Relaxed crystal structures

Cu2(OH)3Cl (C2/m), relaxed in r2SCAN:
{"group": "C2/m", "cell": {"a": 10.021, "b": 6.823, "c": 6.147, "beta": 116.3}, "sites": [["Cu", "2a", 0, 0, 0], ["Cu", "2c", 0, 0, 0.5], ["Cu", "4e", 0.25, 0.25, 0], ["O", "4i", 0.2179, 0, 0.1441], ["O", "8j", 0.0475, 0.193, 0.7602], ["H", "4i", 0.2634, 0, 0.3221], ["H", "8j", 0.0208, 0.3043, 0.2842], ["Cl", "4i", 0.3131, 0, 0.6914]]}

K3CuO2I (P21/m), relaxed in r2SCAN:
{"group": "P2_1/m", "cell": {"a": 8.466, "b": 5.734, "c": 9.213, "beta": 112.35}, "sites": [["Cu", "2e", -0.008, 0.25, -0.0109], ["O", "4f", 0.1189, 0.0088, 0.1425], ["K", "2e", 0.7195, 0.25, 0.6396], ["K", "2e", 0.3607, 0.25, 0.1183], ["K", "2e", 0.9754, 0.25, 0.2919], ["I", "2e", 0.3113, 0.25, 0.6762]]}

CsCu(OH)3 (Cmcm), relaxed in r2SCAN:
{"group": "Cmcm", "cell": {"a": 7.05, "b": 10.299, "c": 5.949}, "sites": [["Cu", "4a", 0, 0, 0], ["Cs", "4c", 0, 0.3177, 0.25], ["O", "8g", 0.1737, 0.0058, 0.25], ["O", "4c", 0, 0.6326, 0.25], ["H", "8g", 0.2918, 0.0606, 0.25], ["H", "4c", 0, 0.7261, 0.25]]}

Cs3Cu2(ClO4)Cl6 (Cm), relaxed in r2SCAN:
{"group": "Cm", "cell": {"a": 6.144, "b": 17.783, "c": 7.699, "beta": 89.29}, "sites": [["Cu", "4b", 0.25, 0.2512, 0], ["Cs", "2a", -0.0448, 0, 0.0124], ["Cs", "4b", 0.4795, 0.1498, 0.5074], ["Cl", "4b", -0.0023, 0.3532, -0.0018], ["Cl", "4b", 0.0539, 0.1953, 0.2169], ["Cl", "4b", 0.9435, 0.1925, 0.7808], ["Cl", "2a", 0.0605, 0, 0.492], ["O", "2a", 0.177, 0, 0.6554], ["O", "2a", 0.2221, 0, 0.3519], ["O", "4b", 0.9262, 0.0662, 0.4799]]}

K2CuO2 (Immm), relaxed in r2SCAN:
{"group": "Immm", "cell": {"a": 8.418, "b": 6.036, "c": 3}, "sites": [["Cu", "2a", 0, 0, 0], ["K", "4f", 0.1743, 0.5, 0], ["O", "4h", 0, 0.2134, 0.5]]}

LiCuAsO4 (Imma), relaxed in r2SCAN:
{"group": "Imma", "cell": {"a": 5.523, "b": 5.762, "c": 8.742}, "sites": [["Cu", "4a", 0, 0, 0], ["Li", "4d", 0.25, 0.25, 0.75], ["As", "4e", 0, 0.25, 0.3741], ["O", "8h", 0, 0.0073, 0.2709], ["O", "8i", 0.2451, 0.25, 0.0056]]}

SrCuO2 (Cmcm), relaxed in r2SCAN:
{"group": "Cmcm", "cell": {"a": 5.67, "b": 8.582, "c": 4.681}, "sites": [["Cu", "4a", 0, 0, 0], ["Sr", "4c", 0, 0.3509, 0.25], ["O", "8g", 0.2344, 0.0962, 0.25]]}

Ba2CuPdO4 (P21/m), relaxed in r2SCAN:
{"group": "P2_1/m", "cell": {"a": 7.938, "b": 4.037, "c": 8.675, "beta": 103.1}, "sites": [["Cu", "2e", 0.0273, 0.25, 0.1196], ["Pd", "2e", 0.5407, 0.25, 0.1325], ["Ba", "2e", 0.673, 0.25, 0.6731], ["Ba", "2e", 0.1624, 0.25, 0.6672], ["O", "2e", 0.084, 0.25, 0.3457], ["O", "2e", 0.9768, 0.25, 0.8965], ["O", "2e", 0.5986, 0.25, 0.3685], ["O", "2e", 0.4777, 0.25, 0.8916]]}

Ba2CuO2(OH)2 (P21/m), relaxed in r2SCAN:
{"group": "P2_1/m", "cell": {"a": 5.97, "b": 4.586, "c": 9.936, "beta": 96.67}, "sites": [["Ba", "2e", 0.0643, 0.25, 0.3328], ["Ba", "2e", 0.472, 0.25, 0.8581], ["Cu", "2a", 0, 0, 0], ["O", "2e", 0.1773, 0.25, 0.6155], ["O", "2e", 0.2401, 0.25, 0.0881], ["O", "2e", 0.6617, 0.25, 0.632], ["O", "2e", 0.7925, 0.25, 0.0876], ["H", "2e", 0.3348, 0.25, 0.5986], ["H", "2e", 0.6513, 0.25, 0.5345]]}
